Relaxed structures from a DFT study of these cases:
- the reaction NH2* + EtOH → OEt* + NH3 (EtOH = ethanol) on AlN(0001), with NH2 on three in four of the top Al atoms and NH3 on the rest
- ethanol adsorbed on AlN(0001), with NH2 on three in four of the top Al atoms and NH3 on the rest

They can include metastable forms and reference structures, such as a clean host or a free molecule. Learned potentials proposed many of the starting structures, and made any amorphous part.

A slab (Al48H36N60), relaxed in r2SCAN+rVV10 with the first 57 atoms held:
144
Lattice="10.7517 0 0 -5.3759 9.3113 0 0 0 30" pbc="T T F"
H 1.787 0.009 6
H -0.886 1.552 6
H 1.786 3.095 6
H 7.163 3.113 6
H 4.49 4.656 6
H 1.787 6.216 6
H 7.163 6.199 6
H -0.885 7.759 6
H 1.787 9.303 6
N 7.169 0.002 7.022
N 4.48 1.552 7.023
N 9.854 1.552 7.022
N 1.793 3.106 7.022
N 7.169 3.103 7.022
N -0.896 4.656 7.023
N 4.478 4.656 7.022
N -3.583 6.209 7.023
N 1.793 6.206 7.022
N -0.897 7.76 7.023
N 4.48 7.759 7.023
N -3.583 9.31 7.023
Al 3.621 0.063 7.587
Al 0.896 1.552 7.617
Al 6.199 1.552 7.587
Al 3.62 3.04 7.587
Al -1.755 3.167 7.587
Al 0.823 4.656 7.587
Al 6.272 4.656 7.617
Al -1.755 6.144 7.587
Al 3.62 6.271 7.587
Al 0.896 7.76 7.617
Al 6.199 7.759 7.587
Al 3.621 9.248 7.587
N 3.584 0 9.482
N 8.96 0 9.482
N 0.896 1.552 9.482
N 6.272 1.552 9.482
N -1.792 3.104 9.482
N 3.584 3.104 9.482
N 0.896 4.656 9.482
N 6.272 4.656 9.482
N -1.792 6.208 9.482
N 3.584 6.208 9.482
N -4.48 7.759 9.482
N 0.896 7.759 9.482
Al 1.792 0 10.07
Al 7.168 0 10.07
Al -0.896 1.552 10.07
Al 4.48 1.552 10.07
Al 1.792 3.104 10.07
Al 7.168 3.104 10.07
Al -0.896 4.656 10.07
Al 4.48 4.656 10.07
Al -3.584 6.208 10.07
Al 1.792 6.208 10.07
Al -0.896 7.759 10.07
Al 4.48 7.759 10.07
N 1.791 0.006 11.948
N -0.89 1.552 11.947
N 7.165 3.11 11.947
N 7.164 6.204 11.948
N -0.891 7.758 11.948
N 1.789 9.306 11.947
N 4.478 1.553 11.957
N 1.79 3.103 11.954
N -0.894 4.657 11.957
N 4.482 4.654 11.954
N 1.792 6.21 11.954
N 4.48 7.757 11.957
Al 8.957 0.005 12.555
Al 0.898 1.553 12.582
Al 6.277 1.552 12.555
Al 3.58 3.107 12.571
Al 8.957 3.099 12.555
Al 0.901 4.658 12.571
Al 6.27 4.657 12.583
Al -1.797 6.212 12.559
Al 3.583 6.202 12.571
Al -4.473 7.762 12.559
Al 0.896 7.757 12.583
Al -1.793 9.304 12.559
N 8.957 0.007 14.43
N 6.279 1.551 14.43
N 8.955 3.099 14.431
N -1.803 6.211 14.438
N -4.472 7.768 14.438
N -1.789 9.3 14.438
N 0.899 1.554 14.462
N 3.577 3.1 14.46
N 0.896 4.664 14.46
N 6.268 4.657 14.462
N 3.59 6.204 14.46
N 0.896 7.756 14.463
Al 4.488 1.542 14.975
Al -0.909 4.654 14.976
Al 4.484 7.772 14.975
Al 1.799 0.008 15.073
Al 7.169 0.003 15.069
Al 9.853 1.552 15.069
Al 1.781 3.106 15.09
Al 7.169 3.102 15.069
Al 4.483 4.645 15.09
Al 1.8 6.216 15.092
Al 7.157 6.21 15.073
Al -0.893 7.749 15.073
N 7.105 0.003 16.928
N 1.881 0.083 16.934
N 4.527 1.456 16.912
N 9.885 1.498 16.928
N 1.65 3.152 16.937
N 7.199 3.158 16.928
N 4.51 4.511 16.937
N -1.006 4.663 16.913
N 7.05 6.244 16.934
N 1.897 6.308 16.939
N -0.869 7.643 16.934
N 4.54 7.85 16.912
H 5.373 0.921 17.188
H 3.663 0.98 17.226
H -0.067 2.058 17.227
H 6.314 3.568 17.228
H -1.895 4.2 17.187
H -0.983 5.649 17.227
H 5.382 7.337 17.226
H 1.816 8.342 17.229
H 4.583 8.85 17.188
H 1.093 0.584 17.33
H 4.586 2.401 17.295
H -0.22 4.137 17.299
H 7.018 5.31 17.329
H 3.691 7.431 17.296
H -0.048 8.089 17.328
H 7.885 0.461 17.384
H 9.099 1.946 17.385
H 7.207 2.254 17.386
H 1.768 4.048 17.387
H 3.672 4.178 17.391
H 2.601 5.757 17.408
H -2.892 6.658 17.382
H -1.637 8.134 17.378
H -3.546 8.487 17.383
H 2.036 2.427 17.526
H 4.954 5.205 17.522
H 1.07 6.359 17.518

A slab (Al48C2H39N59O), relaxed in r2SCAN+rVV10 with the first 57 atoms held:
149
Lattice="10.7517 0 0 -5.3759 9.3113 0 0 0 30" pbc="T T F"
H 1.787 0.009 6
H -0.886 1.552 6
H 1.786 3.095 6
H 7.163 3.113 6
H 4.49 4.656 6
H 1.787 6.216 6
H 7.163 6.199 6
H -0.885 7.759 6
H 1.787 9.303 6
N 7.169 0.002 7.022
N 4.48 1.552 7.023
N 9.854 1.552 7.022
N 1.793 3.106 7.022
N 7.169 3.103 7.022
N -0.896 4.656 7.023
N 4.478 4.656 7.022
N -3.583 6.209 7.023
N 1.793 6.206 7.022
N -0.897 7.76 7.023
N 4.48 7.759 7.023
N -3.583 9.31 7.023
Al 3.621 0.063 7.587
Al 0.896 1.552 7.617
Al 6.199 1.552 7.587
Al 3.62 3.04 7.587
Al -1.755 3.167 7.587
Al 0.823 4.656 7.587
Al 6.272 4.656 7.617
Al -1.755 6.144 7.587
Al 3.62 6.271 7.587
Al 0.896 7.76 7.617
Al 6.199 7.759 7.587
Al 3.621 9.248 7.587
N 3.584 0 9.482
N 8.96 0 9.482
N 0.896 1.552 9.482
N 6.272 1.552 9.482
N -1.792 3.104 9.482
N 3.584 3.104 9.482
N 0.896 4.656 9.482
N 6.272 4.656 9.482
N -1.792 6.208 9.482
N 3.584 6.208 9.482
N -4.48 7.759 9.482
N 0.896 7.759 9.482
Al 1.792 0 10.07
Al 7.168 0 10.07
Al -0.896 1.552 10.07
Al 4.48 1.552 10.07
Al 1.792 3.104 10.07
Al 7.168 3.104 10.07
Al -0.896 4.656 10.07
Al 4.48 4.656 10.07
Al -3.584 6.208 10.07
Al 1.792 6.208 10.07
Al -0.896 7.759 10.07
Al 4.48 7.759 10.07
N -0.889 1.551 11.949
N 1.789 3.096 11.948
N 7.168 3.109 11.947
N 4.485 4.653 11.946
N 1.789 6.213 11.945
N 1.79 9.309 11.947
N 1.792 0.003 11.954
N 4.48 1.548 11.961
N -0.898 4.658 11.954
N 7.162 6.208 11.954
N -0.896 7.763 11.955
N 4.484 7.759 11.957
Al 8.957 0.004 12.558
Al 0.897 1.546 12.588
Al 6.281 1.555 12.56
Al 3.581 3.107 12.559
Al 8.96 3.097 12.557
Al 0.902 4.655 12.55
Al 6.273 4.656 12.58
Al -1.799 6.213 12.563
Al 3.583 6.201 12.554
Al -4.474 7.766 12.577
Al 0.895 7.761 12.576
Al -1.8 9.309 12.58
N 8.953 0.003 14.434
N 6.286 1.563 14.439
N -1.784 3.098 14.437
N 3.581 3.106 14.438
N 0.905 4.652 14.422
N -1.802 6.208 14.446
N 3.582 6.197 14.428
N 3.574 0.003 14.48
N 0.897 1.54 14.472
N 6.273 4.655 14.458
N -4.477 7.775 14.47
N 0.892 7.762 14.452
Al 4.49 1.562 14.978
Al -0.885 4.656 14.962
Al 4.465 7.757 14.974
Al 1.79 0.007 15.135
Al 9.851 1.551 15.073
Al 1.794 3.101 15.066
Al 7.184 3.118 15.076
Al 4.48 4.651 15.069
Al 1.792 6.207 15.061
Al 7.155 6.206 15.082
Al -0.892 7.749 15.08
Al 1.785 9.31 15.069
N 7.065 0.048 16.929
N 9.818 1.461 16.923
N 4.635 1.623 16.908
N 1.761 3.159 16.913
N 7.319 3.24 16.929
N 4.524 4.551 16.928
N -0.864 4.666 16.897
N 1.85 6.24 16.921
N 7.007 6.282 16.921
N -0.85 7.61 16.923
N 4.331 7.704 16.903
O -3.741 9.233 16.893
H 3.455 7.182 17.144
H 5.519 1.123 17.162
H 4.675 2.629 17.174
H -1.739 4.202 17.206
H -0.023 4.175 17.226
H 5.299 5.137 17.243
H -0.827 5.649 17.206
H 7.903 0.507 17.287
H -0.076 1.089 17.308
H 1.226 2.423 17.347
H 1.836 5.292 17.292
H 0.99 6.655 17.272
H -3.6 7.208 17.299
H 5.146 7.211 17.274
H 4.288 8.652 17.281
H 3.859 1.19 17.394
H 7.452 2.357 17.406
H 2.618 3.272 17.435
H 6.496 3.646 17.359
H 3.714 4.933 17.402
H -1.758 7.504 17.352
H -0.337 8.308 17.447
H 1.702 8.441 17.358
H -1.252 2.215 17.511
H 7.432 5.594 17.526
C 2.037 0.131 18.217
H 2.181 1.203 18.421
H -2.366 8.966 18.408
H 0.075 0.083 19.166
H -4.468 7.832 19.16
C -4.326 8.911 19.25
H -3.937 9.115 20.25

A slab (Al48C2H39N59O), relaxed in r2SCAN+rVV10 with the first 57 atoms held:
149
Lattice="10.7517 0 0 -5.3759 9.3113 0 0 0 30" pbc="T T F"
H 1.787 0.009 6
H -0.886 1.552 6
H 1.786 3.095 6
H 7.163 3.113 6
H 4.49 4.656 6
H 1.787 6.216 6
H 7.163 6.199 6
H -0.885 7.759 6
H 1.787 9.303 6
N 7.169 0.002 7.022
N 4.48 1.552 7.023
N 9.854 1.552 7.022
N 1.793 3.106 7.022
N 7.169 3.103 7.022
N -0.896 4.656 7.023
N 4.478 4.656 7.022
N -3.583 6.209 7.023
N 1.793 6.206 7.022
N -0.897 7.76 7.023
N 4.48 7.759 7.023
N -3.583 9.31 7.023
Al 3.621 0.063 7.587
Al 0.896 1.552 7.617
Al 6.199 1.552 7.587
Al 3.62 3.04 7.587
Al -1.755 3.167 7.587
Al 0.823 4.656 7.587
Al 6.272 4.656 7.617
Al -1.755 6.144 7.587
Al 3.62 6.271 7.587
Al 0.896 7.76 7.617
Al 6.199 7.759 7.587
Al 3.621 9.248 7.587
N 3.584 0 9.482
N 8.96 0 9.482
N 0.896 1.552 9.482
N 6.272 1.552 9.482
N -1.792 3.104 9.482
N 3.584 3.104 9.482
N 0.896 4.656 9.482
N 6.272 4.656 9.482
N -1.792 6.208 9.482
N 3.584 6.208 9.482
N -4.48 7.759 9.482
N 0.896 7.759 9.482
Al 1.792 0 10.07
Al 7.168 0 10.07
Al -0.896 1.552 10.07
Al 4.48 1.552 10.07
Al 1.792 3.104 10.07
Al 7.168 3.104 10.07
Al -0.896 4.656 10.07
Al 4.48 4.656 10.07
Al -3.584 6.208 10.07
Al 1.792 6.208 10.07
Al -0.896 7.759 10.07
Al 4.48 7.759 10.07
N -0.889 1.55 11.949
N 1.789 3.096 11.948
N 7.168 3.109 11.947
N 4.485 4.653 11.946
N 1.789 6.213 11.945
N 1.79 9.309 11.947
N 1.792 0.003 11.954
N 4.48 1.548 11.961
N -0.898 4.658 11.954
N 7.162 6.208 11.954
N -0.896 7.763 11.955
N 4.484 7.759 11.957
Al 8.957 0.004 12.558
Al 0.898 1.546 12.589
Al 6.281 1.555 12.561
Al 3.581 3.107 12.559
Al 8.96 3.097 12.558
Al 0.902 4.655 12.551
Al 6.273 4.655 12.58
Al -1.798 6.213 12.563
Al 3.583 6.201 12.554
Al -4.474 7.765 12.577
Al 0.895 7.761 12.577
Al -1.8 9.309 12.58
N 8.954 0.003 14.434
N 6.285 1.563 14.44
N -1.784 3.097 14.438
N 3.581 3.106 14.438
N 0.904 4.652 14.422
N -1.802 6.208 14.446
N 3.582 6.197 14.427
N 3.574 0.002 14.48
N 0.898 1.541 14.472
N 6.273 4.654 14.457
N -4.477 7.775 14.47
N 0.892 7.762 14.452
Al 4.489 1.562 14.978
Al -0.885 4.656 14.962
Al 4.466 7.756 14.974
Al 1.79 0.007 15.135
Al 9.852 1.55 15.075
Al 1.794 3.101 15.066
Al 7.183 3.117 15.076
Al 4.48 4.651 15.069
Al 1.792 6.207 15.062
Al 7.155 6.206 15.081
Al -0.892 7.749 15.08
Al 1.785 9.31 15.07
N 7.068 0.047 16.929
N 9.82 1.464 16.924
N 4.632 1.626 16.909
N 1.762 3.161 16.913
N 7.317 3.238 16.93
N 4.523 4.552 16.928
N -0.864 4.668 16.898
N 1.85 6.24 16.921
N 7.007 6.28 16.921
N -0.848 7.613 16.924
N 4.334 7.704 16.902
O -3.739 9.231 16.893
H 3.459 7.181 17.145
H 5.514 1.127 17.166
H 4.673 2.634 17.172
H -1.736 4.202 17.209
H -0.021 4.179 17.227
H 5.297 5.138 17.244
H -0.829 5.651 17.206
H 7.904 0.508 17.287
H -0.077 1.096 17.319
H 1.223 2.427 17.347
H 1.836 5.292 17.291
H 0.99 6.655 17.273
H -3.591 7.205 17.298
H 5.151 7.213 17.273
H 4.29 8.652 17.278
H 3.855 1.196 17.394
H 7.439 2.352 17.406
H 2.618 3.272 17.437
H 6.497 3.651 17.358
H 3.712 4.934 17.401
H -1.754 7.519 17.359
H -0.325 8.309 17.442
H 1.709 8.439 17.358
H -1.266 2.211 17.512
H 7.435 5.59 17.521
C 2.034 0.132 18.218
H 2.163 1.205 18.424
H -2.362 8.981 18.41
H 0.072 0.051 19.164
H -4.446 7.814 19.158
C -4.322 8.895 19.249
H -3.938 9.104 20.25

A slab (Al48C2H42N60O), relaxed in r2SCAN+rVV10 with the first 57 atoms held:
153
Lattice="10.7517 0 0 -5.3759 9.3113 0 0 0 30" pbc="T T F"
H 1.787 0.009 6
H -0.886 1.552 6
H 1.786 3.095 6
H 7.163 3.113 6
H 4.49 4.656 6
H 1.787 6.216 6
H 7.163 6.199 6
H -0.885 7.759 6
H 1.787 9.303 6
N 7.169 0.002 7.022
N 4.48 1.552 7.023
N 9.854 1.552 7.022
N 1.793 3.106 7.022
N 7.169 3.103 7.022
N -0.896 4.656 7.023
N 4.478 4.656 7.022
N -3.583 6.209 7.023
N 1.793 6.206 7.022
N -0.897 7.76 7.023
N 4.48 7.759 7.023
N -3.583 9.31 7.023
Al 3.621 0.063 7.587
Al 0.896 1.552 7.617
Al 6.199 1.552 7.587
Al 3.62 3.041 7.587
Al -1.755 3.167 7.587
Al 0.823 4.656 7.587
Al 6.272 4.656 7.617
Al -1.755 6.144 7.587
Al 3.62 6.271 7.587
Al 0.896 7.76 7.617
Al 6.199 7.759 7.587
Al 3.621 9.248 7.587
N 3.584 0 9.482
N 8.96 0 9.482
N 0.896 1.552 9.482
N 6.272 1.552 9.482
N -1.792 3.104 9.482
N 3.584 3.104 9.482
N 0.896 4.656 9.482
N 6.272 4.656 9.482
N -1.792 6.207 9.482
N 3.584 6.207 9.482
N -4.48 7.759 9.482
N 0.896 7.759 9.482
Al 1.792 0 10.07
Al 7.168 0 10.07
Al -0.896 1.552 10.07
Al 4.48 1.552 10.07
Al 1.792 3.104 10.07
Al 7.168 3.104 10.07
Al -0.896 4.656 10.07
Al 4.48 4.656 10.07
Al -3.584 6.207 10.07
Al 1.792 6.207 10.07
Al -0.896 7.759 10.07
Al 4.48 7.759 10.07
N 1.789 0.005 11.948
N 1.788 3.1 11.948
N 4.486 4.654 11.948
N 1.79 6.213 11.948
N 7.166 6.202 11.948
N -0.89 7.76 11.948
N 7.165 -0.001 11.955
N -0.894 1.55 11.954
N 4.482 1.553 11.957
N 7.167 3.106 11.954
N -0.896 4.653 11.958
N 4.478 7.76 11.957
Al 8.956 0.003 12.571
Al 0.894 1.553 12.582
Al 6.276 1.554 12.572
Al 3.579 3.109 12.559
Al 8.958 3.097 12.57
Al 0.904 4.658 12.558
Al 6.272 4.654 12.583
Al -1.794 6.212 12.556
Al 3.582 6.201 12.559
Al -4.475 7.759 12.556
Al 0.898 7.76 12.583
Al -1.795 9.308 12.556
N 3.573 3.109 14.437
N 0.906 4.662 14.435
N -1.791 6.214 14.435
N 3.584 6.197 14.437
N -4.473 7.757 14.431
N -1.797 9.308 14.433
N 0.891 1.554 14.462
N 6.271 1.56 14.462
N -1.787 3.098 14.458
N 6.273 4.652 14.464
N 0.898 7.761 14.464
N 3.577 9.306 14.46
Al 4.467 1.553 14.978
Al -0.89 4.664 14.97
Al 4.487 7.748 14.977
Al 7.158 0.002 15.09
Al 9.858 1.541 15.092
Al 1.782 3.106 15.071
Al 7.175 3.113 15.094
Al 4.482 4.648 15.071
Al -3.582 6.209 15.071
Al 1.797 6.213 15.075
Al -0.898 7.759 15.067
Al -3.586 9.31 15.067
N 1.815 0.045 16.928
N 7.021 0.055 16.936
N 9.877 1.402 16.937
N 4.364 1.602 16.917
N 1.661 3.132 16.928
N 7.271 3.208 16.941
N 4.506 4.547 16.932
N -0.83 4.696 16.902
N 7.121 6.222 16.931
N 1.87 6.299 16.93
N 4.522 7.662 16.914
N -0.894 7.79 16.94
H 0.936 0.472 17.226
H 3.477 1.148 17.203
H 4.382 2.599 17.205
H 0.009 4.166 17.206
H 7.208 5.255 17.245
H -0.76 5.663 17.236
H 5.366 7.13 17.197
H 3.657 7.186 17.226
H -0.079 8.369 17.174
H 5.145 1.093 17.331
H 1.646 2.203 17.333
H -1.683 4.284 17.283
H 5.324 4.995 17.332
H 1.14 6.863 17.347
H -1.679 8.339 17.283
H 4.579 8.608 17.298
H 7.12 0.961 17.373
H 9.039 1.063 17.388
H 7.967 2.653 17.416
H 2.43 3.588 17.406
H 3.732 5.029 17.376
H 1.795 5.423 17.432
H -2.841 6.688 17.365
H -3.587 8.443 17.369
H -0.428 2.086 17.532
H 6.446 3.277 17.522
H 2.036 8.662 17.546
H -0.635 7.024 18.667
H -2.227 5.534 19.478
O -0.417 6.563 19.505
H -2.754 7.989 19.618
C -1.639 6.204 20.127
C -2.478 7.411 20.505
H -1.373 5.632 21.019
H -3.401 7.104 21.002
H -1.92 8.067 21.175
